Relaxed point defects in ZnBeSe2 (Pmn21)

Each is one defect in a periodic cell, named by the atoms that it adds and removes. Nearby atoms may have rearranged, and its site needn't be the most stable one. Unless it was free, the lattice is the bulk crystal's, which may come from another functional.

One Se vacancy (Be16Se31Zn16, charge +2), relaxed in r2SCAN:
63
Lattice="-7.6058 0 6.2862 7.6058 0 6.2862 0 13.2827 0" pbc="T T T"
Se -1.88 10.428 2.146
Se 1.874 10.429 2.147
Se -0.002 7.009 2.19
Se -1.91 3.935 2.382
Se 1.912 3.937 2.381
Be -1.916 6.106 3.047
Be 1.916 6.107 3.045
Zn -0.003 9.253 3.144
Zn -2.295 12.471 3.195
Zn 2.292 12.471 3.194
Be 0.002 3.394 3.256
Se -3.789 2.794 5.34
Se 0.004 2.811 5.315
Se 3.797 2.795 5.34
Se -5.705 6.274 5.332
Se -1.899 6.273 5.333
Se 1.902 6.272 5.331
Se 5.709 6.275 5.334
Se -3.796 9.361 5.527
Se 3.795 9.361 5.526
Se -5.65 12.492 5.479
Se -1.89 12.507 5.509
Se 1.895 12.506 5.507
Se 5.653 12.492 5.481
Se 0.001 9.368 5.557
Zn 0.003 0.549 6.186
Zn -3.79 0.555 6.219
Zn 3.793 0.556 6.22
Zn -5.676 4.017 6.214
Zn 5.684 4.016 6.215
Be -3.801 7.212 6.18
Be 0.002 7.213 6.19
Be 3.803 7.211 6.179
Be -5.704 10.369 6.199
Be 5.705 10.367 6.198
Zn -1.909 4.017 6.253
Zn 1.916 4.016 6.254
Be -1.902 10.38 6.254
Be 1.903 10.379 6.255
Se -3.787 7.002 8.465
Se -0.001 7.004 8.47
Se 3.789 7.002 8.466
Se -1.911 10.487 8.469
Se 1.904 10.487 8.47
Se -3.864 0.811 8.616
Se -0.002 0.778 8.614
Se 3.861 0.811 8.617
Se -1.908 3.909 8.691
Se 1.909 3.909 8.691
Be -1.892 6.068 9.333
Be 1.893 6.069 9.332
Zn -1.929 12.75 9.323
Zn 1.925 12.749 9.321
Be -3.806 2.907 9.424
Be 0 2.899 9.38
Be 3.806 2.907 9.424
Zn -3.794 9.257 9.371
Zn -0.003 9.273 9.369
Zn 3.788 9.258 9.37
Se 0.004 2.819 11.634
Se 0.001 9.361 11.81
Zn 0.003 0.487 11.94
Be 0.002 7.215 12.469

One Se vacancy (Be16Se31Zn16, charge -2), relaxed in r2SCAN:
63
Lattice="-7.6058 0 6.2862 7.6058 0 6.2862 0 13.2827 0" pbc="T T T"
Zn 0.007 1.099 1.284
Se 0.001 6.982 2.139
Se -1.93 10.417 2.167
Se 1.922 10.42 2.167
Se -1.94 3.96 2.317
Se 1.946 3.965 2.315
Be 0.003 2.88 2.76
Be -1.918 6.07 2.989
Be 1.921 6.071 2.99
Zn -0.003 9.264 3.032
Zn -1.225 12.665 3.054
Zn 1.228 12.673 3.057
Se 0.001 2.679 5.102
Se -3.809 2.751 5.289
Se 3.818 2.752 5.289
Se -1.896 6.241 5.292
Se 1.898 6.242 5.293
Se -5.693 6.279 5.269
Se 5.696 6.275 5.269
Se -3.794 9.382 5.524
Se 0 9.368 5.518
Se 3.794 9.382 5.525
Se -1.92 12.518 5.48
Se 1.924 12.519 5.481
Se -5.861 12.598 5.638
Se 5.861 12.592 5.632
Zn -1.853 3.894 6.123
Zn 1.859 3.893 6.122
Zn -5.729 3.977 6.138
Zn 5.738 3.974 6.138
Be -3.799 7.229 6.137
Be 0.001 7.215 6.14
Be 3.801 7.228 6.136
Be -1.896 10.448 6.247
Be 1.895 10.448 6.249
Be -5.704 10.466 6.229
Be 5.704 10.463 6.229
Zn -3.859 0.462 6.278
Zn 0.001 0.48 6.252
Zn 3.866 0.461 6.278
Se -3.785 7.023 8.434
Se 0 7.014 8.437
Se 3.783 7.016 8.432
Se -1.898 10.56 8.49
Se 1.895 10.56 8.493
Se -0.004 0.758 8.646
Se -1.9 3.868 8.601
Se 1.902 3.868 8.601
Se -4.041 0.675 8.699
Se 4.038 0.673 8.7
Be -3.836 2.793 9.33
Be 3.836 2.79 9.33
Be -1.906 6.027 9.26
Be 1.905 6.025 9.26
Be 0 2.87 9.37
Zn -3.774 9.311 9.362
Zn -0.002 9.328 9.356
Zn 3.769 9.303 9.36
Zn -1.988 12.84 9.521
Zn 1.981 12.847 9.524
Se 0.005 2.77 11.57
Se 0.001 9.369 11.799
Be 0 7.224 12.411

One Se vacancy (Be16Se31Zn16, charge -1, atomic moments summing to 0.5 μB), relaxed in r2SCAN:
63
Lattice="-7.6058 0 6.2862 7.6058 0 6.2862 0 13.2827 0" pbc="T T T"
Zn 0.004 0.735 0.879
Se 0.001 6.982 2.153
Se -1.9 10.464 2.18
Se 1.894 10.469 2.181
Se -1.921 3.921 2.331
Se 1.925 3.923 2.332
Be 0.004 2.891 2.873
Be -1.904 6.062 3.009
Be 1.909 6.063 3.008
Zn -1.315 12.789 2.961
Zn 1.299 12.798 2.951
Zn -0.001 9.263 3.057
Se 0.004 2.69 5.149
Se -3.8 2.761 5.296
Se 3.806 2.762 5.295
Se -1.895 6.244 5.308
Se 1.898 6.244 5.307
Se -5.696 6.273 5.289
Se 5.699 6.273 5.291
Se -1.892 12.531 5.417
Se 1.893 12.532 5.408
Se -3.806 9.389 5.531
Se 0.001 9.367 5.527
Se 3.806 9.39 5.532
Se -5.83 12.603 5.635
Se 5.832 12.604 5.637
Zn -1.862 3.923 6.159
Zn 1.869 3.922 6.16
Zn -5.711 3.983 6.159
Zn 5.716 3.983 6.159
Be -3.799 7.229 6.152
Be 0.002 7.214 6.156
Be 3.8 7.229 6.151
Be -5.716 10.454 6.247
Be -1.893 10.452 6.217
Be 1.893 10.453 6.217
Be 5.717 10.453 6.246
Zn -3.809 0.483 6.256
Zn 0.002 0.479 6.265
Zn 3.809 0.484 6.253
Se -3.795 7.028 8.448
Se -0.001 7.015 8.449
Se 3.796 7.019 8.447
Se 1.899 10.548 8.471
Se -1.901 10.55 8.47
Se -1.892 3.87 8.64
Se 1.896 3.869 8.641
Se -3.993 0.681 8.685
Se 3.991 0.678 8.684
Se -0.003 0.753 8.657
Be -3.824 2.8 9.34
Be 3.828 2.797 9.341
Be -1.905 6.041 9.283
Be 1.905 6.04 9.281
Be 0.002 2.841 9.414
Zn -3.79 9.328 9.366
Zn -0.001 9.325 9.354
Zn 3.787 9.321 9.364
Zn -1.96 12.802 9.499
Zn 1.956 12.802 9.497
Se 0.003 2.728 11.661
Se 0.001 9.372 11.802
Be 0.002 7.223 12.426

One Se vacancy (Be16Se31Zn16, charge -3, atomic moments summing to 0.5 μB), loosely relaxed in r2SCAN:
63
Lattice="-7.6058 0 6.2862 7.6058 0 6.2862 0 13.2827 0" pbc="T T T"
Zn -0.084 1.141 1.72
Se 0.005 6.985 2.141
Se -1.931 10.396 2.142
Se 1.924 10.431 2.151
Se 1.966 4.003 2.348
Se -1.952 4.006 2.355
Be 0.02 2.992 2.872
Zn -1.318 12.713 2.909
Be -1.943 6.101 2.995
Be 1.947 6.097 2.992
Zn 0.007 9.276 3.013
Zn 1.308 12.793 2.956
Se 0.008 2.709 5.154
Se -3.809 2.743 5.3
Se 3.83 2.741 5.298
Se -1.892 6.237 5.301
Se 1.901 6.229 5.301
Se -5.69 6.253 5.283
Se 5.699 6.253 5.286
Se -1.902 12.5 5.404
Se 1.924 12.501 5.43
Se -3.793 9.361 5.506
Se 0.006 9.362 5.498
Se 3.793 9.356 5.501
Se -5.847 12.548 5.592
Se 5.844 12.536 5.572
Be -3.79 7.22 6.138
Be 0.005 7.217 6.137
Be 3.795 7.217 6.136
Zn -3.853 0.414 6.244
Zn 0.006 0.454 6.22
Zn -5.743 3.939 6.172
Zn -1.862 3.888 6.153
Zn 1.882 3.881 6.156
Zn 5.763 3.937 6.182
Be -1.892 10.448 6.204
Be 1.902 10.448 6.22
Be 5.696 10.442 6.196
Be -5.696 10.452 6.208
Zn 3.872 0.419 6.259
Se -3.76 7.034 8.434
Se 0.001 7.011 8.434
Se 3.76 7.034 8.434
Se -1.89 10.552 8.446
Se 1.883 10.564 8.462
Se -0.02 0.767 8.613
Se -1.886 3.88 8.632
Se 1.887 3.876 8.635
Se -3.927 0.702 8.657
Se 3.906 0.699 8.67
Be -3.813 2.802 9.337
Be 3.822 2.803 9.34
Be -1.895 6.027 9.276
Be 1.898 6.023 9.273
Zn -3.772 9.329 9.336
Zn -0.003 9.328 9.334
Zn 3.755 9.327 9.346
Be -0.002 2.848 9.421
Zn -1.97 12.835 9.492
Zn 1.931 12.864 9.509
Se 0.009 2.693 11.633
Se 0.004 9.345 11.776
Be 0.004 7.212 12.412

One Zn vacancy (Be16Se32Zn15, charge -2), loosely relaxed in r2SCAN:
63
Lattice="-7.6058 0 6.2862 7.6058 0 6.2862 0 13.2827 0" pbc="T T T"
Se 0.001 7.03 2.183
Se -1.903 10.519 2.171
Se 1.896 10.519 2.172
Se -0.003 0.776 2.339
Se -1.908 3.92 2.39
Se 1.903 3.918 2.392
Be -1.905 6.061 3.03
Be 1.905 6.059 3.034
Zn -0.004 9.328 3.088
Be -0.004 2.882 3.157
Zn -1.899 12.781 3.2
Zn 1.893 12.78 3.197
Se 0.004 2.685 5.326
Se -3.8 2.757 5.324
Se 3.799 2.758 5.323
Se 5.701 6.246 5.327
Se -5.705 6.25 5.331
Se -1.904 6.258 5.321
Se 1.909 6.258 5.326
Se -3.808 9.356 5.53
Se -0.002 9.352 5.53
Se 3.808 9.362 5.529
Se -5.694 12.516 5.472
Se -1.756 12.535 5.548
Se 1.763 12.532 5.544
Se 5.693 12.512 5.472
Zn -3.699 0.434 6.204
Zn 3.701 0.436 6.204
Zn -5.693 3.946 6.23
Zn -1.822 3.923 6.177
Zn 1.825 3.925 6.181
Zn 5.697 3.942 6.229
Be -3.799 7.214 6.172
Be 0 7.216 6.163
Be 3.801 7.22 6.173
Be -5.7 10.426 6.225
Be 5.704 10.423 6.225
Be -1.913 10.471 6.201
Be 1.914 10.471 6.204
Se -0.005 0.81 8.492
Se -3.805 7.036 8.476
Se -0.002 7.02 8.472
Se 3.8 7.034 8.476
Se -1.905 10.529 8.461
Se 1.899 10.526 8.462
Se -3.827 0.761 8.625
Se 3.818 0.76 8.626
Se -1.901 3.913 8.664
Se 1.897 3.914 8.667
Be -1.906 6.047 9.31
Be 1.901 6.047 9.312
Zn -0.004 9.328 9.344
Zn -1.826 12.853 9.345
Zn 1.815 12.851 9.343
Be -0.007 2.794 9.379
Be -3.797 2.856 9.376
Be 3.792 2.856 9.376
Zn -3.796 9.341 9.364
Zn 3.79 9.339 9.365
Se 0.003 2.766 11.617
Se 0.004 9.363 11.812
Zn -0.001 0.493 12.533
Be -0.004 7.213 12.456

One Zn vacancy (Be16Se32Zn15, charge -1, atomic moments summing to 0.7 μB), relaxed in r2SCAN:
63
Lattice="-7.6058 0 6.2862 7.6058 0 6.2862 0 13.2827 0" pbc="T T T"
Se -0.002 7.017 2.183
Se -1.905 10.51 2.172
Se 1.893 10.511 2.173
Se -0.005 0.782 2.327
Se -1.899 3.921 2.391
Se 1.904 3.922 2.392
Be -1.907 6.065 3.038
Be 1.906 6.067 3.038
Zn -0.005 9.307 3.081
Be 0.005 2.891 3.158
Zn -1.887 12.765 3.165
Zn 1.88 12.77 3.155
Se 0.007 2.684 5.332
Se -3.785 2.778 5.321
Se 3.793 2.776 5.322
Se -5.7 6.25 5.334
Se -1.907 6.26 5.328
Se 1.903 6.264 5.327
Se 5.701 6.255 5.336
Se -0.004 9.338 5.527
Se -3.802 9.371 5.53
Se 3.79 9.373 5.53
Se -5.658 12.523 5.471
Se -1.738 12.526 5.529
Se 1.744 12.528 5.521
Se 5.659 12.524 5.468
Zn -3.685 0.496 6.224
Zn 3.688 0.496 6.226
Zn -5.696 3.946 6.233
Zn -1.815 3.941 6.189
Zn 1.823 3.945 6.187
Zn 5.701 3.947 6.233
Be -3.8 7.216 6.178
Be -0.004 7.201 6.173
Be 3.793 7.215 6.179
Be -5.705 10.425 6.223
Be -1.894 10.445 6.212
Be 1.877 10.443 6.218
Be 5.692 10.427 6.223
Se 0 0.803 8.472
Se -3.8 7.026 8.475
Se -0.002 7.014 8.476
Se 3.798 7.028 8.475
Se -1.909 10.512 8.462
Se 1.894 10.513 8.464
Se -3.813 0.759 8.641
Se 3.811 0.759 8.642
Se -1.9 3.912 8.665
Se 1.903 3.912 8.665
Be -1.902 6.05 9.321
Be 1.902 6.05 9.319
Zn -1.813 12.821 9.34
Zn 1.814 12.823 9.345
Be 0.003 2.801 9.366
Be -3.795 2.869 9.375
Be 3.8 2.87 9.374
Zn -3.802 9.321 9.366
Zn -0.008 9.313 9.35
Zn 3.792 9.323 9.366
Se 0.002 2.767 11.606
Se -0.006 9.371 11.812
Zn -0.001 0.498 12.513
Be 0.001 7.211 12.463

One Be vacancy (Be15Se32Zn16, charge -2), relaxed in r2SCAN:
63
Lattice="-7.6058 0 6.2862 7.6058 0 6.2862 0 13.2827 0" pbc="T T T"
Se 0.001 7.001 2.211
Se -1.904 10.483 2.173
Se 1.899 10.484 2.172
Se -0.001 0.771 2.346
Se -1.911 3.907 2.381
Se 1.909 3.906 2.378
Be -0.001 2.888 3.099
Be -1.972 6.067 3.081
Be 1.971 6.067 3.082
Zn -1.905 12.733 3.08
Zn 1.902 12.733 3.081
Zn -0.001 9.276 3.164
Se -3.806 2.784 5.317
Se 0.004 2.817 5.324
Se 3.813 2.783 5.316
Se -1.979 6.277 5.277
Se 1.983 6.278 5.278
Se -5.726 6.276 5.367
Se 5.728 6.275 5.366
Se -3.801 9.373 5.525
Se -0.001 9.39 5.537
Se 3.802 9.374 5.526
Se -5.707 12.513 5.485
Se -1.91 12.537 5.487
Se 1.914 12.536 5.488
Se 5.71 12.512 5.485
Be -3.782 7.176 6.14
Be 3.785 7.177 6.14
Zn -3.808 0.542 6.219
Zn 3.811 0.542 6.218
Zn 0.002 0.554 6.201
Zn -5.699 4.006 6.224
Zn 5.702 4.006 6.226
Zn -1.912 4.089 6.187
Zn 1.92 4.089 6.187
Be -5.698 10.396 6.231
Be -1.834 10.401 6.2
Be 1.834 10.4 6.2
Be 5.7 10.395 6.233
Se -3.766 7.008 8.454
Se -0.002 6.974 8.527
Se 3.763 7.006 8.453
Se -1.891 10.486 8.457
Se 1.885 10.486 8.456
Se -3.803 0.764 8.631
Se -0.003 0.768 8.62
Se 3.798 0.763 8.631
Se -1.901 3.917 8.664
Se 1.901 3.92 8.663
Be -3.79 2.879 9.374
Be 0.001 2.884 9.355
Be 3.788 2.877 9.374
Be -1.833 6.089 9.361
Be 1.831 6.09 9.362
Zn -0.002 9.201 9.365
Zn -3.795 9.271 9.364
Zn 3.789 9.269 9.363
Zn -1.899 12.729 9.356
Zn 1.894 12.729 9.356
Se 0.001 2.79 11.596
Se 0.001 9.368 11.831
Zn 0.001 0.539 12.507
Be 0 7.213 12.515

One Be vacancy (Be15Se32Zn16, charge -1, atomic moments summing to 0.7 μB), relaxed in r2SCAN:
63
Lattice="-7.6058 0 6.2862 7.6058 0 6.2862 0 13.2827 0" pbc="T T T"
Se -0.003 7.004 2.2
Se -1.913 10.483 2.168
Se 1.911 10.485 2.167
Se -0.001 0.77 2.352
Se -1.906 3.914 2.391
Se 1.909 3.915 2.392
Be 0.002 2.887 3.104
Be -1.97 6.08 3.069
Be 1.967 6.087 3.059
Zn 0.001 9.281 3.091
Zn -1.903 12.733 3.08
Zn 1.904 12.734 3.079
Se -3.803 2.789 5.324
Se 0 2.813 5.328
Se 3.801 2.799 5.324
Se -1.988 6.292 5.278
Se 1.993 6.293 5.274
Se -5.729 6.267 5.357
Se 5.73 6.271 5.358
Se -3.818 9.365 5.522
Se 0.005 9.401 5.484
Se 3.817 9.368 5.523
Se -5.704 12.519 5.482
Se -1.896 12.495 5.486
Se 1.9 12.508 5.485
Se 5.708 12.523 5.482
Be -3.803 7.179 6.148
Zn -3.8 0.54 6.219
Zn -0.002 0.549 6.212
Zn 3.8 0.545 6.22
Zn -5.703 4.006 6.236
Zn 5.703 4.008 6.235
Zn -1.902 4.088 6.21
Zn 1.893 4.086 6.218
Be 3.804 7.186 6.153
Be -5.708 10.403 6.228
Be -1.891 10.364 6.227
Be 1.886 10.377 6.222
Be 5.703 10.406 6.23
Se -3.766 7.01 8.452
Se 0.001 6.977 8.505
Se 3.767 7.011 8.453
Se -1.889 10.476 8.46
Se 1.885 10.478 8.459
Se -3.799 0.763 8.63
Se 0.001 0.765 8.624
Se 3.8 0.764 8.632
Se -1.899 3.921 8.672
Se 1.899 3.92 8.676
Be -3.787 2.88 9.378
Be -0.001 2.881 9.359
Be 3.794 2.878 9.38
Be -1.83 6.094 9.353
Be 1.833 6.095 9.355
Zn 0.001 9.197 9.374
Zn -3.792 9.267 9.363
Zn 3.787 9.268 9.363
Zn -1.894 12.727 9.354
Zn 1.897 12.728 9.354
Se 0 2.794 11.6
Se -0.002 9.37 11.83
Zn 0.002 0.546 12.514
Be 0 7.211 12.504

One interstitial Se atom (Be16Se33Zn16, charge -2), loosely relaxed in r2SCAN:
65
Lattice="-7.6058 0 6.2862 7.6058 0 6.2862 0 13.2827 0" pbc="T T T"
Se 0.096 6.927 1.924
Se -1.922 10.495 2.239
Se 1.702 10.483 2.259
Se -0.003 0.783 2.417
Se -1.886 3.893 2.435
Se 1.958 3.907 2.474
Be -1.837 6.104 2.727
Be 0.039 2.894 3.115
Be 1.895 6.094 3.089
Zn 1.855 12.703 3.14
Be 3.841 2.818 3.202
Zn -0.233 9.03 3.221
Zn -1.872 12.731 3.159
Zn 3.655 9.511 3.262
Se -1.659 7.157 4.586
Se -5.767 6.352 5.055
Se -3.84 2.522 5.283
Se 0.1 2.737 5.342
Se 5.678 6.262 5.289
Se 3.865 2.803 5.423
Se 1.855 6.271 5.352
Be -3.657 7.205 5.6
Se -3.853 9.434 5.597
Se 0.13 9.558 5.64
Se -5.737 12.467 5.586
Se -1.857 12.515 5.567
Se 5.766 12.549 5.556
Se 1.963 12.559 5.56
Se 3.819 9.463 5.667
Be 3.81 7.234 6.098
Be 0.031 7.369 6.078
Zn 5.812 4.047 6.24
Zn -3.821 0.389 6.334
Zn 0.055 0.513 6.327
Zn -7.56 0.614 6.293
Zn 3.863 0.551 6.27
Zn -1.876 3.521 6.334
Zn 1.937 4.019 6.274
Zn -5.311 4.222 6.323
Be -5.767 10.376 6.327
Be -1.888 10.415 6.296
Be 5.726 10.437 6.309
Be 1.973 10.505 6.385
Se -3.04 5.489 6.729
Se -0.122 6.988 8.313
Se 3.734 7.01 8.335
Se -1.97 10.506 8.523
Se 1.857 10.468 8.583
Se -3.818 0.7 8.731
Se 0.065 0.72 8.74
Se 3.828 0.706 8.665
Se 1.919 3.856 8.692
Be -2.188 5.969 8.701
Se -4.004 7.297 8.834
Se -1.798 3.658 8.86
Be 1.807 6.049 9.154
Be 3.831 2.813 9.391
Zn -0.097 9.211 9.357
Zn 3.794 9.251 9.412
Zn -1.865 12.736 9.434
Zn 1.947 12.701 9.48
Be 0.084 2.799 9.573
Se 0.192 2.868 11.773
Se -0.042 9.377 11.804
Be -0.025 7.195 12.293

One interstitial Se atom (Be16Se33Zn16, charge -1, atomic moments summing to 0.7 μB), relaxed in r2SCAN:
65
Lattice="-7.6058 0 6.2862 7.6058 0 6.2862 0 13.2827 0" pbc="T T T"
Se 0.07 7.029 2.051
Se 1.838 10.568 2.149
Se -1.879 10.487 2.208
Se -1.882 3.874 2.334
Se -0.003 0.776 2.383
Se 1.89 3.909 2.474
Be -1.826 6.071 2.74
Be -0.001 2.878 3.123
Se 3.552 7.268 3.064
Zn 0.021 9.249 3.078
Zn -1.879 12.737 3.115
Zn 1.896 12.789 3.106
Be 1.762 6.043 3.227
Zn 3.75 9.61 3.187
Se -1.71 6.33 4.886
Se -5.744 6.3 5.077
Se -3.772 2.756 5.312
Se -0.05 2.786 5.35
Se 5.768 6.225 5.336
Se 3.824 2.775 5.353
Se 1.811 6.179 5.484
Se -3.776 9.353 5.507
Se 0.044 9.387 5.521
Se -5.671 12.493 5.504
Se -1.879 12.505 5.514
Se 1.917 12.53 5.513
Se 5.753 12.53 5.511
Se 3.831 9.457 5.629
Be -3.676 7.145 5.652
Be -0.041 7.226 6.125
Be 3.81 7.206 6.072
Zn -3.787 0.528 6.241
Zn 3.838 0.525 6.241
Zn 5.781 3.953 6.189
Be -5.688 10.386 6.211
Be -1.881 10.392 6.212
Zn -7.551 0.539 6.268
Zn 0.008 0.547 6.253
Zn 1.877 3.887 6.277
Zn -5.542 4.143 6.296
Zn -1.93 4.078 6.264
Be 1.918 10.435 6.282
Be 5.74 10.438 6.28
Se -3.38 5.867 7.303
Se -0.093 7.003 8.393
Se 3.789 7.002 8.359
Se -1.894 10.514 8.447
Se 1.883 10.462 8.496
Se 3.832 0.743 8.645
Se 0.061 0.716 8.667
Se -3.789 0.751 8.652
Se 1.925 3.852 8.692
Se -1.755 3.724 8.809
Be -2.008 5.988 9.174
Be 1.834 6.041 9.159
Zn 3.814 9.254 9.327
Be -3.751 2.852 9.42
Be 3.838 2.861 9.383
Zn -0.039 9.245 9.358
Zn 1.949 12.711 9.393
Zn -1.868 12.76 9.384
Be 0.093 2.777 9.506
Se 0.149 2.787 11.707
Se 0.004 9.375 11.797
Be 0.046 7.206 12.36

One interstitial Zn atom (Be16Se32Zn17, charge +2), relaxed in r2SCAN:
65
Lattice="-7.6058 0 6.2862 7.6058 0 6.2862 0 13.2827 0" pbc="T T T"
Se 0.005 6.988 2.186
Se -1.897 10.499 2.197
Se 1.904 10.489 2.193
Se -0.027 0.783 2.378
Se -1.894 3.923 2.394
Se 1.898 3.911 2.407
Be -0.01 2.892 3.122
Be -1.909 6.059 3.053
Be 1.899 6.056 3.07
Zn -0.104 9.2 3.119
Zn -1.932 12.761 3.067
Zn 3.8 9.189 3.166
Zn 1.821 12.795 3.171
Se -0.005 2.783 5.342
Se 3.804 2.78 5.318
Se -3.799 2.902 5.303
Se -5.706 6.28 5.341
Se -1.901 6.28 5.34
Se 1.909 6.258 5.346
Se 5.7 6.255 5.344
Se 0.04 9.344 5.536
Se -3.802 9.355 5.537
Se -5.692 12.509 5.517
Se -1.903 12.51 5.515
Se 1.905 12.508 5.532
Se 5.71 12.508 5.532
Se 3.802 9.357 5.572
Zn -3.793 0.728 6.135
Zn 3.807 0.546 6.243
Zn 1.902 3.981 6.238
Zn 5.705 3.979 6.238
Be -3.804 7.183 6.21
Be 0.008 7.185 6.185
Be 3.805 7.192 6.205
Be -5.777 10.339 6.196
Be -1.828 10.344 6.199
Zn 0.028 0.556 6.269
Zn -5.736 4.019 6.259
Zn -1.864 4.019 6.262
Be 1.917 10.404 6.251
Be 5.687 10.404 6.253
Zn -3.813 11.71 7.345
Se -3.804 6.979 8.488
Se -0.008 6.991 8.472
Se 3.8 7.007 8.492
Se -1.916 10.493 8.478
Se 1.89 10.5 8.483
Se -3.801 0.717 8.637
Se 0.031 0.784 8.665
Se 3.804 0.801 8.65
Se -1.899 3.909 8.696
Se 1.896 3.922 8.679
Be 1.906 6.057 9.34
Zn 3.799 9.277 9.349
Be 0.011 2.893 9.408
Be 3.804 2.919 9.358
Be -3.804 2.955 9.405
Be -1.9 6.055 9.354
Zn 0.095 9.204 9.402
Zn 1.937 12.762 9.352
Zn -1.816 12.795 9.458
Se 0.01 2.785 11.628
Se -0.041 9.346 11.819
Be -0.01 7.187 12.471
Zn -0.017 0.556 12.555

One interstitial Be atom (Be17Se32Zn16, charge +2), relaxed in r2SCAN:
65
Lattice="-7.6058 0 6.2862 7.6058 0 6.2862 0 13.2827 0" pbc="T T T"
Se 1.909 10.45 2.149
Se 0.001 7.013 2.167
Se -1.904 10.494 2.168
Se 0.024 0.784 2.312
Se -1.899 3.916 2.367
Se 1.872 3.947 2.362
Be -1.901 6.077 3.006
Be 1.891 6.092 3.039
Zn -1.902 12.759 3.024
Be -0.007 2.889 3.068
Be 3.673 2.931 3.124
Zn -0.015 9.273 3.074
Zn 1.733 12.611 3.122
Se -3.814 2.789 5.291
Se 0.022 2.789 5.293
Se 3.805 2.807 5.306
Se -5.699 6.282 5.317
Se -1.899 6.296 5.298
Se 1.9 6.282 5.318
Se 5.708 6.286 5.325
Se -1.898 12.504 5.443
Se -3.801 9.366 5.514
Se 0.002 9.367 5.513
Se 3.81 9.367 5.524
Se -5.724 12.504 5.487
Se 1.931 12.504 5.489
Se 5.71 12.514 5.506
Zn -3.804 0.516 6.096
Zn 0.009 0.515 6.095
Zn -1.897 4.018 6.067
Zn 3.814 0.553 6.193
Zn -5.694 4.022 6.205
Zn 1.903 4.022 6.206
Zn 5.709 4.013 6.216
Be -3.799 7.222 6.157
Be 0 7.223 6.157
Be 3.794 7.224 6.175
Be -5.703 10.38 6.209
Be -1.899 10.392 6.187
Be 1.905 10.38 6.208
Be 5.707 10.388 6.239
Se -1.902 10.432 8.42
Se 1.891 10.45 8.434
Be -1.903 1.761 8.494
Se -3.8 7.004 8.455
Se -0.002 7.003 8.455
Se 3.803 7.015 8.453
Se -3.792 0.776 8.586
Se -0.013 0.777 8.584
Se 3.779 0.785 8.598
Se -1.897 3.899 8.601
Se 1.934 3.947 8.649
Be 1.914 6.092 9.325
Be 0.129 2.933 9.409
Be 3.814 2.889 9.352
Be -1.901 6.261 9.378
Zn -3.806 9.272 9.382
Zn 0.003 9.27 9.382
Zn 3.814 9.274 9.362
Zn -1.898 12.564 9.43
Zn 2.071 12.611 9.406
Se 0.009 2.808 11.593
Se -0.002 9.368 11.809
Zn 0.001 0.553 12.481
Be 0.013 7.226 12.462

One interstitial Be atom (Be17Se32Zn16, charge +1, atomic moments summing to 0.5 μB), relaxed in r2SCAN:
65
Lattice="-7.6058 0 6.2862 7.6058 0 6.2862 0 13.2827 0" pbc="T T T"
Se 0 7.007 2.167
Se -1.903 10.475 2.168
Se 1.904 10.467 2.174
Se 0.012 0.783 2.312
Se -1.9 3.92 2.361
Se 1.901 3.934 2.359
Be 0.006 2.892 3.046
Be -1.902 6.069 3.019
Be 1.898 6.078 3.029
Zn -1.903 12.752 3.013
Be 3.738 2.9 3.125
Zn -0.006 9.27 3.083
Zn 1.758 12.655 3.149
Se -3.841 2.83 5.256
Se 0.044 2.817 5.261
Se 3.811 2.803 5.318
Se -5.705 6.285 5.311
Se -1.899 6.269 5.309
Se 1.906 6.284 5.311
Se 5.707 6.291 5.319
Se -1.895 12.44 5.41
Se -3.806 9.353 5.527
Se 0.007 9.353 5.526
Se 3.802 9.38 5.528
Se -5.629 12.54 5.531
Se 1.851 12.532 5.527
Se 5.714 12.516 5.524
Zn -1.897 3.96 6.115
Zn 3.78 0.53 6.189
Zn -3.65 0.61 6.195
Zn -0.121 0.586 6.189
Zn -5.714 4.023 6.203
Zn 1.914 4.022 6.203
Zn 5.708 4.015 6.214
Be -3.796 7.21 6.158
Be -0.003 7.21 6.158
Be 3.795 7.232 6.17
Be -5.693 10.417 6.228
Be -1.899 10.368 6.204
Be 1.895 10.412 6.229
Be 5.707 10.392 6.236
Be -1.906 1.684 7.93
Se -1.903 10.464 8.442
Se -3.797 7.002 8.456
Se -0.006 7.002 8.456
Se 3.802 7.008 8.453
Se 1.896 10.469 8.462
Se 3.788 0.784 8.595
Se -1.902 3.879 8.628
Se 1.901 3.935 8.644
Se -3.826 0.754 8.673
Se 0.017 0.753 8.664
Be 3.797 2.893 9.328
Be 1.905 6.078 9.316
Be 0.065 2.898 9.409
Be -1.901 6.179 9.351
Zn -3.804 9.274 9.379
Zn -0.001 9.274 9.378
Zn 3.807 9.271 9.37
Zn -1.902 12.642 9.441
Zn 2.042 12.656 9.438
Se -0.003 2.8 11.603
Se 0.007 9.382 11.813
Zn 0.043 0.528 12.479
Be 0.012 7.234 12.456
